Relaxed structures from a DFT study of cyclo[CCCHCHCH] adsorbed on Al/Sc-terminated Al3Sc(111) precovered with 13.8 Al per nm²

They can include metastable forms and reference structures, such as a clean host or a free molecule. Learned potentials proposed many of the starting structures, and made any amorphous part.

A slab (Al64C5H3Sc16), relaxed in rev-vdW-DF2 with the first 32 atoms held:
88
Lattice="11.5808 0 0 -5.7904 10.0292 0 0 0 27.5" pbc="T T F"
Sc 0 0 6
Al 2.895 0 6
Sc 5.79 0 6
Al 8.686 0 6
Al -1.448 2.507 6
Al 1.448 2.507 6
Al 4.343 2.507 6
Al 7.238 2.507 6
Sc -2.895 5.015 6
Al 0 5.015 6
Sc 2.895 5.015 6
Al 5.79 5.015 6
Al -4.343 7.522 6
Al -1.448 7.522 6
Al 1.448 7.522 6
Al 4.343 7.522 6
Al 1.448 0.836 8.364
Al 4.343 0.836 8.364
Al 7.238 0.836 8.364
Al 10.133 0.836 8.364
Sc 0 3.343 8.364
Al 2.895 3.343 8.364
Sc 5.79 3.343 8.364
Al 8.686 3.343 8.364
Al -1.448 5.85 8.364
Al 1.448 5.85 8.364
Al 4.343 5.85 8.364
Al 7.238 5.85 8.364
Sc -2.895 8.358 8.364
Al 0 8.358 8.364
Sc 2.895 8.358 8.364
Al 5.79 8.358 8.364
Al -0.004 1.686 10.743
Sc 2.883 1.674 10.748
Al 5.784 1.689 10.744
Sc 8.682 1.668 10.748
Al -1.427 4.171 10.726
Al 1.439 4.179 10.75
Al 4.336 4.179 10.737
Al 7.231 4.18 10.716
Al -2.895 6.719 10.73
Sc 5.78 6.695 10.738
Al -4.346 9.196 10.742
Al -1.457 9.196 10.749
Al 1.448 9.19 10.749
Al 4.319 9.184 10.741
Sc -0.001 6.694 10.775
Al 2.885 6.704 10.754
Sc -2.889 5.036 13.002
Sc 5.785 0.019 13.083
Al 7.22 2.55 13.12
Sc 2.89 5.025 13.093
Al 5.808 5.002 13.107
Sc 5.748 10.017 13.054
Al 1.413 2.508 13.203
Al 4.324 2.508 13.172
Al 10.12 2.518 13.18
Al -0.013 5.004 13.179
Al -1.475 7.545 13.176
Al 4.283 7.548 13.218
Al 7.235 7.523 13.169
Al -2.921 10.026 13.19
Al 2.881 9.996 13.215
Al 1.418 7.515 13.301
Al 7.245 1.052 15.41
Al 4.507 5.798 15.428
Al 1.393 0.814 15.537
Al 4.274 0.888 15.539
Al 10.073 0.863 15.546
Al 2.857 3.269 15.522
Al 8.719 3.371 15.483
Al -1.429 5.895 15.464
Al 7.298 5.893 15.494
Al 5.787 8.296 15.525
Al 5.848 3.383 15.633
Al 1.411 5.625 15.623
Al -0.195 8.483 15.605
Al -0.007 3.238 15.706
Al -2.961 8.377 15.731
Al 3.299 8.572 16.682
C 1.857 6.924 17.074
C 1.137 8.196 17.066
C 2.754 6.956 18.193
C 1.62 8.959 18.18
H 1.309 9.97 18.445
H 3.458 6.171 18.471
C 2.622 8.208 18.859
H 3.188 8.535 19.73

A slab (Al64C5H3Sc16), relaxed in rev-vdW-DF2 with the first 32 atoms held:
88
Lattice="11.5808 0 0 -5.7904 10.0292 0 0 0 27.5" pbc="T T F"
Sc 0 0 6
Al 2.895 0 6
Sc 5.79 0 6
Al 8.686 0 6
Al -1.448 2.507 6
Al 1.448 2.507 6
Al 4.343 2.507 6
Al 7.238 2.507 6
Sc -2.895 5.015 6
Al 0 5.015 6
Sc 2.895 5.015 6
Al 5.79 5.015 6
Al -4.343 7.522 6
Al -1.448 7.522 6
Al 1.448 7.522 6
Al 4.343 7.522 6
Al 1.448 0.836 8.364
Al 4.343 0.836 8.364
Al 7.238 0.836 8.364
Al 10.133 0.836 8.364
Sc 0 3.343 8.364
Al 2.895 3.343 8.364
Sc 5.79 3.343 8.364
Al 8.686 3.343 8.364
Al -1.448 5.85 8.364
Al 1.448 5.85 8.364
Al 4.343 5.85 8.364
Al 7.238 5.85 8.364
Sc -2.895 8.358 8.364
Al 0 8.358 8.364
Sc 2.895 8.358 8.364
Al 5.79 8.358 8.364
Sc 2.882 1.673 10.748
Al 5.783 1.68 10.738
Al -1.429 4.172 10.733
Al 1.426 4.177 10.736
Al 4.346 4.169 10.728
Al 7.233 4.173 10.725
Al -2.892 6.694 10.737
Al 2.893 6.709 10.735
Sc 5.779 6.678 10.729
Al -4.35 9.19 10.746
Al -1.47 9.193 10.739
Al 1.454 9.194 10.745
Al -0.006 1.675 10.756
Sc 8.683 1.666 10.763
Sc 0.003 6.705 10.765
Al 4.32 9.183 10.758
Sc -2.871 5.008 13.033
Sc 2.893 5.01 13.015
Sc 5.745 0.007 13.064
Al 7.21 2.534 13.139
Al -4.318 7.496 13.121
Sc 5.751 10.007 13.11
Al 8.645 0.029 13.246
Al -1.449 2.527 13.174
Al 1.406 2.514 13.2
Al 4.313 2.515 13.17
Al 0.026 5.032 13.213
Al 5.803 4.993 13.169
Al -1.452 7.527 13.177
Al 4.355 7.491 13.163
Al 1.481 7.55 13.234
Al -2.932 10.017 13.184
Al 1.401 0.875 15.537
Al 4.232 0.908 15.503
Al 6.994 1.108 15.516
Al 2.826 3.34 15.519
Al 8.662 3.326 15.484
Al 4.467 5.759 15.544
Al 7.329 5.796 15.489
Al 1.511 5.861 15.535
Al 6.118 8.217 15.48
Al 10.044 0.876 15.604
Al -1.291 5.92 15.552
Al 3.245 8.038 15.623
Al 0.307 8.496 15.614
Al -0.002 3.33 15.707
Al -2.597 8.351 15.674
Al 5.707 3.42 15.773
C 3.158 9.645 16.855
C 1.646 9.694 16.863
C 3.544 9.508 18.222
C 1.268 9.603 18.235
H 4.576 9.455 18.573
H 0.238 9.599 18.595
C 2.407 9.488 19.044
H 2.41 9.4 20.13

A slab (Al64C5H3Sc16), relaxed in rev-vdW-DF2 with the first 32 atoms held:
88
Lattice="11.5808 0 0 -5.7904 10.0292 0 0 0 27.5" pbc="T T F"
Sc 0 0 6
Al 2.895 0 6
Sc 5.79 0 6
Al 8.686 0 6
Al -1.448 2.507 6
Al 1.448 2.507 6
Al 4.343 2.507 6
Al 7.238 2.507 6
Sc -2.895 5.015 6
Al 0 5.015 6
Sc 2.895 5.015 6
Al 5.79 5.015 6
Al -4.343 7.522 6
Al -1.448 7.522 6
Al 1.448 7.522 6
Al 4.343 7.522 6
Al 1.448 0.836 8.364
Al 4.343 0.836 8.364
Al 7.238 0.836 8.364
Al 10.133 0.836 8.364
Sc 0 3.343 8.364
Al 2.895 3.343 8.364
Sc 5.79 3.343 8.364
Al 8.686 3.343 8.364
Al -1.448 5.85 8.364
Al 1.448 5.85 8.364
Al 4.343 5.85 8.364
Al 7.238 5.85 8.364
Sc -2.895 8.358 8.364
Al 0 8.358 8.364
Sc 2.895 8.358 8.364
Al 5.79 8.358 8.364
Al -0.007 1.686 10.728
Sc 2.89 1.675 10.722
Al -1.456 4.184 10.73
Al 1.431 4.177 10.727
Al 4.346 4.175 10.725
Al 7.22 4.166 10.749
Al -2.893 6.708 10.749
Al 2.896 6.708 10.736
Sc 5.785 6.689 10.748
Al -4.338 9.192 10.726
Al 4.324 9.182 10.736
Al 5.79 1.677 10.762
Sc 8.68 1.658 10.758
Sc 0.008 6.698 10.76
Al -1.452 9.192 10.763
Al 1.445 9.195 10.761
Sc 2.888 5.028 13.016
Sc 5.774 10.028 13.018
Al 2.884 0.001 13.137
Al -1.43 2.542 13.12
Al 4.337 2.516 13.137
Al -0.02 4.983 13.124
Sc 8.651 5.034 13.07
Sc 5.787 0.002 13.152
Al 1.458 2.501 13.159
Al 7.237 2.525 13.171
Al 5.768 4.993 13.159
Al -1.466 7.515 13.173
Al 4.329 7.528 13.208
Al -4.339 7.551 13.163
Al 1.444 7.535 13.292
Al 2.883 10.025 13.288
Al 10.259 0.995 15.436
Al 1.381 5.673 15.442
Al 1.497 0.861 15.487
Al 4.289 0.866 15.482
Al 2.902 3.288 15.486
Al 8.729 3.355 15.501
Al -1.437 5.808 15.501
Al 4.263 5.875 15.536
Al 5.715 8.41 15.54
Al 7.257 1.055 15.616
Al 7.112 5.919 15.561
Al -0.199 8.239 15.617
Al 0.094 3.296 15.656
Al 5.777 3.421 15.667
Al -2.985 8.332 15.67
Al 3.186 8.158 16.704
C 1.045 8.578 17.137
C 1.788 9.831 17.131
C 1.535 7.801 18.238
C 2.71 9.779 18.23
H 9.228 0.519 18.489
H 1.209 6.795 18.504
C 2.561 8.532 18.902
H 3.134 8.195 19.765

A slab (Al64C5H3Sc16), relaxed in rev-vdW-DF2 with the first 32 atoms held:
88
Lattice="11.5808 0 0 -5.7904 10.0292 0 0 0 27.5" pbc="T T F"
Sc 0 0 6
Al 2.895 0 6
Sc 5.79 0 6
Al 8.686 0 6
Al -1.448 2.507 6
Al 1.448 2.507 6
Al 4.343 2.507 6
Al 7.238 2.507 6
Sc -2.895 5.015 6
Al 0 5.015 6
Sc 2.895 5.015 6
Al 5.79 5.015 6
Al -4.343 7.522 6
Al -1.448 7.522 6
Al 1.448 7.522 6
Al 4.343 7.522 6
Al 1.448 0.836 8.364
Al 4.343 0.836 8.364
Al 7.238 0.836 8.364
Al 10.133 0.836 8.364
Sc 0 3.343 8.364
Al 2.895 3.343 8.364
Sc 5.79 3.343 8.364
Al 8.686 3.343 8.364
Al -1.448 5.85 8.364
Al 1.448 5.85 8.364
Al 4.343 5.85 8.364
Al 7.238 5.85 8.364
Sc -2.895 8.358 8.364
Al 0 8.358 8.364
Sc 2.895 8.358 8.364
Al 5.79 8.358 8.364
Sc 2.886 1.678 10.71
Al 5.791 1.686 10.717
Al 1.426 4.172 10.704
Al 4.355 4.183 10.714
Sc -0.001 6.686 10.717
Al 2.9 6.707 10.72
Al -1.485 9.177 10.714
Al 1.455 9.194 10.713
Al -0.018 1.683 10.763
Sc 8.683 1.675 10.777
Al -1.459 4.168 10.762
Al 7.236 4.182 10.793
Al -2.908 6.693 10.764
Sc 5.788 6.691 10.807
Al -4.358 9.19 10.752
Al 4.339 9.198 10.794
Sc 2.885 5.02 12.984
Sc -0.03 10.022 12.982
Al 2.916 0.012 13.058
Al 1.462 2.548 13.069
Al 4.345 2.511 13.09
Al 0.029 5.024 13.072
Al -1.431 7.54 13.073
Al 1.449 7.531 13.1
Sc 0.003 0.025 13.218
Al 8.647 0.004 13.226
Al 7.216 2.487 13.233
Sc -2.881 5.022 13.203
Al 5.762 4.998 13.239
Al -1.446 2.524 13.292
Al 4.304 7.521 13.255
Al -4.324 7.542 13.366
Al 4.257 0.866 15.425
Al 2.93 3.339 15.418
Al 1.451 5.893 15.416
Al -0.028 8.257 15.426
Al 7.043 0.729 15.486
Al 0.559 1.687 15.509
Al -1.162 4.704 15.533
Al 4.223 5.792 15.49
Al -2.429 7.106 15.592
Al -3.786 9.404 15.591
Al 9.724 0.639 15.723
Al 8.351 3.072 15.719
Al 5.664 3.232 15.716
Al 2.729 8.266 15.703
Al 6.928 5.642 15.76
Al 5.435 8.191 15.772
C 1.258 3.203 16.662
C 0.515 4.51 16.671
C 1.601 2.947 18.028
C 0.478 4.922 18.039
H 2.163 2.076 18.368
H 0.017 5.847 18.391
C 1.133 3.982 18.847
H 1.273 4.056 19.925

A slab (Al64C5H3Sc16), relaxed in rev-vdW-DF2 with the first 32 atoms held:
88
Lattice="11.5808 0 0 -5.7904 10.0292 0 0 0 27.5" pbc="T T F"
Sc 0 0 6
Al 2.895 0 6
Sc 5.79 0 6
Al 8.686 0 6
Al -1.448 2.507 6
Al 1.448 2.507 6
Al 4.343 2.507 6
Al 7.238 2.507 6
Sc -2.895 5.015 6
Al 0 5.015 6
Sc 2.895 5.015 6
Al 5.79 5.015 6
Al -4.343 7.522 6
Al -1.448 7.522 6
Al 1.448 7.522 6
Al 4.343 7.522 6
Al 1.448 0.836 8.364
Al 4.343 0.836 8.364
Al 7.238 0.836 8.364
Al 10.133 0.836 8.364
Sc 0 3.343 8.364
Al 2.895 3.343 8.364
Sc 5.79 3.343 8.364
Al 8.686 3.343 8.364
Al -1.448 5.85 8.364
Al 1.448 5.85 8.364
Al 4.343 5.85 8.364
Al 7.238 5.85 8.364
Sc -2.895 8.358 8.364
Al 0 8.358 8.364
Sc 2.895 8.358 8.364
Al 5.79 8.358 8.364
Al -0.003 1.7 10.736
Sc 2.884 1.674 10.738
Al 5.786 1.678 10.724
Sc 8.686 1.674 10.749
Al 4.34 4.183 10.735
Al 7.221 4.175 10.741
Al -2.899 6.694 10.749
Sc 5.783 6.694 10.746
Al -4.341 9.193 10.734
Al -1.47 9.178 10.735
Al 1.457 9.181 10.73
Al 4.322 9.187 10.737
Al -1.44 4.176 10.75
Al 1.423 4.174 10.758
Sc -0.007 6.679 10.778
Al 2.889 6.696 10.751
Sc -0.009 0.021 13.023
Sc -0.016 10.023 13.019
Al 4.355 2.501 13.121
Al 7.201 2.501 13.134
Sc 2.89 5.019 13.086
Sc 8.662 5.012 13.077
Al 8.678 0 13.194
Al -1.428 2.526 13.202
Al 1.405 2.533 13.207
Al 5.781 5.02 13.167
Al -4.351 7.539 13.184
Al -1.477 7.535 13.19
Al 1.447 7.54 13.192
Al 4.329 7.542 13.2
Al -2.905 10.027 13.182
Al -0.009 5.056 13.296
Al 3.009 3.246 15.446
Al 8.526 3.235 15.427
Al 4.308 0.788 15.516
Al 7.255 0.808 15.502
Al 1.449 0.896 15.519
Al 10.129 0.894 15.533
Al 4.396 5.903 15.516
Al 7.163 5.864 15.528
Al -0.028 8.357 15.483
Al 5.792 8.397 15.542
Al 5.791 3.265 15.64
Al -1.66 6.008 15.612
Al 1.638 6.056 15.633
Al 3.013 8.45 15.738
Al 0.014 3.236 15.791
Al -2.962 8.437 15.761
C -0.741 4.891 16.972
C 0.745 4.911 16.984
C -1.14 4.229 18.176
C 1.145 4.263 18.193
H -2.172 4.034 18.475
H 2.178 4.099 18.507
C 0.003 3.857 18.907
H 0.003 3.327 19.859
